Relaxed structures: Ru2PtAl3

Films of Ru2PtAl3 were cut with (010) or (100) faces. Each has the bulk's composition, and bare surfaces. Indices refer to the conventional cell of the ordered crystal (Cmmm). On the cubic axes of the simpler crystal in which Ru and Pt aren't told apart, (010) is of the type {110} and (100) is of the type {110}. The in-plane lattice was held at the bulk's, and all atoms relaxed.

Ru2PtAl3 (Cmmm), relaxed in r2SCAN+D3(BJ):
{"group": "Cmmm", "cell": {"a": 4.17, "b": 12.543, "c": 3.048}, "sites": [["Al", "2c", 0, 0.5, 0.5], ["Al", "4j", 0, 0.1731, 0.5], ["Pt", "2a", 0, 0, 0], ["Ru", "4i", 0, 0.3373, 0]]}

The (010) surface of Ru2PtAl3 (Cmmm), 12.6 Å film, relaxed in r2SCAN:
12
Lattice="3.0636 0.0001 0 -0.0002 4.1881 0 0 0 23.6463" pbc="T T F"
Al 1.532 2.094 6.521
Ru 0 0 6.636
Al 1.532 0 8.64
Pt 0 2.094 8.703
Ru 0 0 10.714
Al 1.532 2.094 10.872
Al 1.532 0 12.775
Ru 0 2.094 12.932
Pt 0 0 14.944
Al 1.532 2.094 15.007
Ru 0 2.094 17.011
Al 1.532 0 17.125

The (010) surface of Ru2PtAl3 (Cmmm), 12.6 Å film, relaxed in PBEsol:
12
Lattice="3.0589 0.0001 0 -0.0002 4.1788 0 0 0 23.6463" pbc="T T F"
Al 1.529 2.089 6.504
Ru 0 0 6.656
Al 1.529 0 8.656
Pt 0 2.089 8.707
Ru 0 0 10.72
Al 1.529 2.089 10.866
Al 1.529 0 12.781
Ru 0 2.089 12.927
Pt 0 0 14.939
Al 1.529 2.089 14.99
Ru 0 2.089 16.99
Al 1.529 0 17.142

The (010) surface of Ru2PtAl3 (Cmmm), 12.6 Å film, relaxed in r2SCAN+D3(BJ):
12
Lattice="3.0485 0.0001 0 -0.0002 4.1696 0 0 0 23.6463" pbc="T T F"
Al 1.524 2.085 6.526
Ru 0 0 6.645
Al 1.524 0 8.65
Pt 0 2.085 8.711
Ru 0 0 10.72
Al 1.524 2.085 10.873
Al 1.524 0 12.773
Ru 0 2.085 12.927
Pt 0 0 14.935
Al 1.524 2.085 14.996
Ru 0 2.085 17.001
Al 1.524 0 17.12

The (100) surface of Ru2PtAl3 (Cmmm), 8.4 Å film, relaxed in r2SCAN:
24
Lattice="12.6008 0 0 0 3.0636 0 0 0 19.2695" pbc="T T F"
Al 0 1.531 6.457
Al 4.113 1.531 6.524
Al 8.488 1.531 6.524
Ru 2.043 3.063 6.54
Pt 6.3 3.063 6.51
Ru 10.558 3.063 6.54
Al 2.163 1.531 8.571
Al 6.3 1.531 8.558
Al 10.438 1.531 8.571
Pt 0 3.063 8.63
Ru 4.233 3.063 8.611
Ru 8.367 3.063 8.611
Pt 6.3 3.063 10.64
Al 0 1.531 10.712
Al 4.137 1.531 10.698
Al 8.464 1.531 10.698
Ru 2.067 3.063 10.659
Ru 10.534 3.063 10.659
Al 2.187 1.531 12.746
Al 10.413 1.531 12.746
Ru 4.257 3.063 12.73
Ru 8.344 3.063 12.73
Al 6.3 1.531 12.813
Pt 0 3.063 12.76

The (100) surface of Ru2PtAl3 (Cmmm), 8.4 Å film, relaxed in PBEsol:
24
Lattice="12.5734 0 0 0 3.0589 0 0 0 19.2695" pbc="T T F"
Al 0 1.529 6.442
Al 4.111 1.529 6.499
Al 8.463 1.529 6.499
Pt 6.287 3.058 6.509
Ru 2.04 3.059 6.563
Ru 10.533 3.059 6.563
Al 2.155 1.529 8.593
Al 6.287 1.529 8.553
Al 10.419 1.529 8.593
Pt 0 3.058 8.636
Ru 4.222 3.058 8.602
Ru 8.352 3.058 8.602
Pt 6.287 3.058 10.634
Al 0 1.529 10.717
Al 4.132 1.529 10.677
Al 8.441 1.529 10.677
Ru 2.065 3.058 10.667
Ru 10.508 3.058 10.667
Ru 4.246 3.058 12.707
Ru 8.327 3.058 12.707
Al 2.176 1.529 12.771
Al 6.287 1.529 12.827
Al 10.397 1.529 12.771
Pt 0 3.058 12.76

The (100) surface of Ru2PtAl3 (Cmmm), 8.4 Å film, relaxed in r2SCAN+D3(BJ):
24
Lattice="12.5425 0 0 0 3.0485 0 0 0 19.2695" pbc="T T F"
Al 0 1.524 6.453
Al 4.097 1.524 6.52
Al 8.445 1.524 6.52
Ru 2.036 3.048 6.541
Pt 6.271 3.048 6.508
Ru 10.507 3.048 6.541
Al 2.152 1.524 8.575
Al 6.271 1.524 8.559
Al 10.39 1.524 8.575
Pt 0 3.048 8.63
Ru 4.213 3.048 8.611
Ru 8.33 3.048 8.611
Pt 6.271 3.048 10.64
Al 0 1.524 10.711
Al 4.119 1.524 10.695
Al 8.424 1.524 10.695
Ru 2.058 3.048 10.659
Ru 10.484 3.048 10.659
Al 2.174 1.524 12.75
Al 10.369 1.524 12.75
Ru 4.236 3.048 12.729
Ru 8.307 3.048 12.729
Al 6.271 1.524 12.816
Pt 0 3.048 12.762
